Relaxed structures: P21/m V2O5(001) on P63mc InN(0001)B

2 cells of V2O5(001) on 4 of InN(0001)B, with [1-10] along [11-20]; the film is strained by −0.2% and −1.9% in the plane and +2.0% along its normal. The learned potential PET-MAD placed the film on the substrate, for up to three pairs of terminations. DFT then relaxed up to 6 Å on each side of the interface, with the rest of the substrate held and the rest of the film rigid, and the same atoms of each slab alone.

The interface (32 In, 32 N, 60 O and 24 V atoms), relaxed in r2SCAN+rVV10:
148
Lattice="7.0808 0 0 3.5404 6.1322 0 0 0 57.6" pbc="T T F"
N 1.773 3.069 6.72
In 3.386 2.135 7.872
In 7.241 2.138 7.871
In 8.854 4.931 7.87
N 5.313 1.023 8.347
In 5.312 5.112 8.507
N 1.772 1.009 8.821
N 3.554 4.098 8.821
N 7.07 4.101 8.819
In 5.312 1.023 10.672
In 1.77 1.05 10.97
In 3.516 4.074 10.97
In 7.105 4.076 10.968
N 3.585 2.019 11.558
N 7.036 2.022 11.558
N 5.311 5.111 11.581
N 8.85 5.161 11.559
In 3.54 2.044 13.735
In 7.081 2.044 13.735
In 5.311 5.11 13.735
In 8.851 5.11 13.735
N 1.77 1.022 14.43
N 5.311 1.022 14.43
N 3.54 4.088 14.43
N 7.081 4.088 14.43
In 1.77 1.022 16.597
In 5.311 1.022 16.597
In 3.54 4.088 16.597
In 7.081 4.088 16.597
N 3.54 2.044 17.291
N 7.081 2.044 17.291
N 5.311 5.11 17.291
N 8.851 5.11 17.291
In 3.54 2.044 19.458
In 7.081 2.044 19.458
In 5.311 5.11 19.458
In 8.851 5.11 19.458
N 1.77 1.022 20.153
N 5.311 1.022 20.153
N 3.54 4.088 20.153
N 7.081 4.088 20.153
In 1.77 1.022 22.32
In 5.311 1.022 22.32
In 3.54 4.088 22.32
In 7.081 4.088 22.32
N 3.54 2.044 23.014
N 7.081 2.044 23.014
N 5.311 5.11 23.014
N 8.851 5.11 23.014
In 8.789 5.074 25.139
In 3.504 2.023 25.174
In 7.113 2.059 25.201
In 5.339 5.13 25.201
N 5.306 0.983 25.787
N 3.505 4.102 25.788
N 1.769 1.021 25.916
N 7.081 4.088 25.981
In 5.442 1.01 27.9
In 3.597 4.206 27.901
In 1.655 0.956 28.178
In 6.926 3.998 28.244
N 3.556 2.052 28.329
N 7.03 1.993 28.722
N 5.242 5.092 28.722
O 8.923 5.15 29.05
O 3.889 2.238 29.644
O 7.263 4.196 30.845
O 2.006 1.162 30.855
V 8.838 5.096 30.946
V 3.585 2.061 31.292
O 10.47 6.05 31.519
O 4.484 0.454 31.586
O 2.636 3.657 31.578
O 5.14 2.971 31.865
V 1.115 0.649 32.259
V 6.484 3.749 32.373
O 7.627 2.343 32.747
O 5.837 5.44 32.747
O 3.003 1.733 33.142
O 8.25 4.761 33.179
V 4.085 0.285 33.709
V 2.291 3.391 33.71
O 5.424 1.072 34.225
O 3.641 4.158 34.223
O 0.792 0.467 34.387
O 6.136 3.553 34.415
V 6.945 1.98 35.017
V 5.165 5.063 35.016
O 8.611 2.891 35.114
O 6.814 6.001 35.113
O 6.646 1.856 36.54
O 3.842 2.119 36.535
O 4.876 4.922 36.54
O 9.153 5.185 36.535
O 1.935 1.111 37.981
O 7.245 4.178 37.981
V 3.54 1.997 38.076
V 8.851 5.064 38.076
O 4.431 0.508 38.695
O 2.661 3.574 38.695
O 5.102 3.013 38.819
O 10.413 6.079 38.819
V 1.131 0.618 39.429
V 6.441 3.684 39.429
O 7.568 2.301 39.9
O 5.798 5.367 39.9
O 2.952 1.693 40.308
O 8.263 4.76 40.308
V 4.077 0.312 40.781
V 2.307 3.378 40.781
O 5.417 0.981 41.393
O 3.647 4.047 41.393
O 0.78 0.421 41.513
O 6.091 3.487 41.513
V 6.98 1.995 42.134
V 5.21 5.061 42.134
O 8.586 2.883 42.23
O 6.815 5.949 42.23
O 6.678 1.874 43.675
O 3.874 2.137 43.669
O 4.907 4.94 43.675
O 9.184 5.203 43.669
O 1.966 1.13 45.116
O 7.277 4.196 45.116
V 3.584 2.002 45.199
V 8.895 5.069 45.199
O 4.463 0.507 45.797
O 2.693 3.573 45.797
O 5.144 2.966 46.011
O 10.455 6.033 46.011
V 1.157 0.665 46.555
V 6.467 3.731 46.555
O 7.618 2.346 47.019
O 5.848 5.412 47.019
O 2.979 1.702 47.461
O 8.29 4.768 47.461
V 4.112 0.31 47.936
V 2.342 3.376 47.936
O 5.44 1.082 48.468
O 3.67 4.148 48.468
O 0.824 0.468 48.662
O 6.134 3.534 48.662
V 7.01 2.012 49.272
V 5.239 5.078 49.272
O 8.635 2.922 49.384
O 6.865 5.988 49.384
O 6.654 1.819 50.774
O 4.884 4.885 50.774

The strained slab of P21/m V2O5(001) alone (60 O and 24 V atoms), relaxed in r2SCAN+rVV10:
84
Lattice="7.0808 0 0 3.5404 6.1322 0 0 0 34.56" pbc="T T F"
O 7.637 1.745 6.634
O 9.407 4.811 6.634
O 5.648 2.851 8.019
O 7.418 5.917 8.019
V 7.272 1.946 8.134
V 9.042 5.012 8.134
O 6.378 0.397 8.74
O 8.149 3.463 8.74
O 1.758 1.01 8.943
O 3.528 4.076 8.943
V 3.091 0.241 9.475
V 4.861 3.307 9.475
O 4.235 1.625 9.946
O 6.005 4.691 9.946
O 6.664 2.276 10.37
O 8.434 5.342 10.37
V 6.046 0.591 10.843
V 7.816 3.657 10.843
O 2.062 2.888 11.385
O 3.833 5.954 11.385
O 2.747 0.429 11.585
O 4.517 3.495 11.585
V 3.623 1.942 12.191
V 5.394 5.008 12.191
O 5.245 1.053 12.287
O 7.015 4.119 12.287
O 7.574 1.823 13.707
O 3.298 2.087 13.712
O 9.345 4.889 13.707
O 5.068 5.153 13.712
V 7.272 1.945 15.248
O 5.667 2.831 15.153
V 9.042 5.011 15.248
O 7.437 5.897 15.153
O 6.393 0.369 15.867
O 8.163 3.435 15.867
O 1.754 0.929 15.991
O 3.524 3.995 15.991
V 3.093 0.259 16.602
V 4.863 3.325 16.602
O 4.22 1.641 17.073
O 5.99 4.707 17.073
O 6.685 2.249 17.48
O 8.455 5.315 17.48
V 6.039 0.564 17.953
V 7.809 3.63 17.953
O 2.069 2.962 18.565
O 3.839 6.028 18.565
O 2.742 0.456 18.685
O 4.513 3.522 18.685
V 3.632 1.947 19.306
V 5.402 5.013 19.306
O 5.237 1.06 19.401
O 7.007 4.126 19.401
O 7.606 1.805 20.842
O 3.329 2.069 20.847
O 9.376 4.871 20.842
O 5.099 5.135 20.847
O 5.699 2.813 22.288
O 7.469 5.879 22.288
V 7.316 1.94 22.371
V 9.086 5.006 22.371
O 6.425 0.37 22.97
O 8.196 3.436 22.97
O 1.796 0.976 23.183
O 3.566 4.042 23.183
V 3.119 0.211 23.727
V 4.889 3.278 23.727
O 4.269 1.596 24.191
O 6.04 4.662 24.191
O 6.711 2.24 24.633
O 8.482 5.306 24.633
V 6.074 0.567 25.108
V 7.845 3.633 25.108
O 2.091 2.86 25.64
O 3.862 5.926 25.64
O 2.786 0.408 25.834
O 4.556 3.474 25.834
V 3.661 1.93 26.445
V 5.431 4.996 26.445
O 5.287 1.021 26.556
O 7.057 4.087 26.556
O 3.305 2.124 27.946
O 5.076 5.19 27.946

The interface (32 In, 32 N, 60 O and 24 V atoms), relaxed in r2SCAN+rVV10:
148
Lattice="7.0808 0 0 3.5404 6.1322 0 0 0 57.6" pbc="T T F"
In 1.82 0.994 6.511
In 5.258 0.995 6.515
In 7.084 4.152 6.514
N 7.08 2.046 6.832
N 3.538 2.089 6.831
N 5.274 5.089 6.828
N 8.891 5.092 6.828
In 3.54 2.089 8.987
In 5.272 5.088 8.986
In 8.889 5.09 8.985
In 7.081 2.046 9.114
N 1.778 1.018 9.69
N 5.302 1.019 9.689
N 3.539 4.089 9.735
N 7.082 4.099 9.69
In 1.77 1.022 11.868
In 5.311 1.022 11.868
In 3.54 4.088 11.868
In 7.081 4.088 11.868
N 3.54 2.044 12.562
N 7.081 2.044 12.562
N 5.311 5.11 12.562
N 8.851 5.11 12.562
In 3.54 2.044 14.729
In 7.081 2.044 14.729
In 5.311 5.11 14.729
In 8.851 5.11 14.729
N 1.77 1.022 15.424
N 5.311 1.022 15.424
N 3.54 4.088 15.424
N 7.081 4.088 15.424
In 1.77 1.022 17.591
In 5.311 1.022 17.591
In 3.54 4.088 17.591
In 7.081 4.088 17.591
N 3.54 2.044 18.285
N 7.081 2.044 18.285
N 5.311 5.11 18.285
N 8.851 5.11 18.285
In 3.54 2.044 20.452
In 7.081 2.044 20.452
In 5.311 5.11 20.452
In 8.851 5.11 20.452
N 1.77 1.022 21.147
N 5.311 1.022 21.147
N 3.54 4.088 21.147
N 7.081 4.088 21.147
In 1.818 1.043 23.328
In 5.269 1.044 23.329
In 3.544 4.034 23.328
In 7.087 4.083 23.294
N 7.084 2.027 23.896
N 5.306 5.11 23.889
N 8.865 5.112 23.896
N 3.542 2.041 24.22
In 5.35 5.082 26.046
In 7.089 2.071 26.054
In 8.826 5.08 26.054
N 7.088 4.077 26.532
In 3.54 2.038 26.591
N 1.637 0.919 26.921
N 5.449 0.937 26.924
N 3.558 4.248 26.92
In 7.048 0.011 28.215
O 7.462 1.513 29.773
O 9.491 5.03 29.772
O 5.625 2.853 31.166
O 7.408 5.942 31.167
V 7.194 1.947 31.317
V 8.981 5.042 31.316
O 8.118 3.476 31.769
O 6.324 0.423 31.94
O 1.722 1.028 32.086
O 3.497 4.103 32.085
V 3.047 0.267 32.646
V 4.816 3.331 32.645
O 4.21 1.64 33.076
O 5.994 4.698 33.071
O 6.67 2.283 33.47
O 8.427 5.328 33.47
V 6.023 0.6 33.986
V 7.78 3.674 33.999
O 2.041 2.898 34.517
O 3.814 5.964 34.534
O 2.736 0.438 34.718
O 4.509 3.509 34.719
V 3.582 1.979 35.328
V 5.354 5.044 35.329
O 5.215 1.07 35.404
O 6.999 4.129 35.424
O 7.555 1.856 36.846
O 9.326 4.922 36.846
O 3.279 2.119 36.851
O 5.049 5.186 36.851
O 5.648 2.864 38.292
O 7.418 5.93 38.292
V 7.253 1.978 38.387
V 9.023 5.044 38.387
O 6.374 0.401 39.006
O 8.144 3.467 39.006
O 1.734 0.962 39.129
O 3.505 4.028 39.129
V 3.074 0.291 39.74
V 4.844 3.357 39.74
O 4.201 1.674 40.211
O 5.971 4.74 40.211
O 6.666 2.282 40.619
O 8.436 5.348 40.619
V 6.02 0.597 41.092
V 7.79 3.663 41.092
O 2.05 2.994 41.704
O 3.82 6.061 41.704
O 2.724 0.488 41.824
O 4.494 3.554 41.824
V 3.613 1.98 42.445
V 5.383 5.046 42.445
O 5.218 1.092 42.54
O 6.988 4.158 42.54
O 7.587 1.838 43.98
O 3.31 2.101 43.986
O 9.357 4.904 43.98
O 5.08 5.167 43.986
O 5.68 2.845 45.427
O 7.45 5.912 45.427
V 7.297 1.973 45.51
V 9.067 5.039 45.51
O 6.406 0.402 46.108
O 8.177 3.468 46.108
O 1.776 1.008 46.322
O 3.547 4.074 46.322
V 3.1 0.244 46.866
V 4.87 3.31 46.866
O 4.25 1.629 47.329
O 6.021 4.695 47.329
O 6.692 2.273 47.772
O 8.463 5.339 47.772
V 6.055 0.599 48.247
V 7.826 3.666 48.247
O 2.072 2.893 48.778
O 3.843 5.959 48.778
O 2.767 0.441 48.973
O 4.537 3.507 48.973
V 3.642 1.963 49.583
V 5.412 5.029 49.583
O 5.268 1.053 49.695
O 7.038 4.119 49.695
O 3.286 2.156 51.085
O 5.057 5.222 51.085
